Relaxed crystal structures

GdScO2 (R-3m), relaxed in r2SCAN:
{"group": "R-3m", "cell": {"a": 3.22, "c": 17.066}, "sites": [["Sc", "3a", 0, 0, 0], ["Gd", "3b", 0, 0, 0.5], ["O", "6c", 0, 0, 0.268]]}
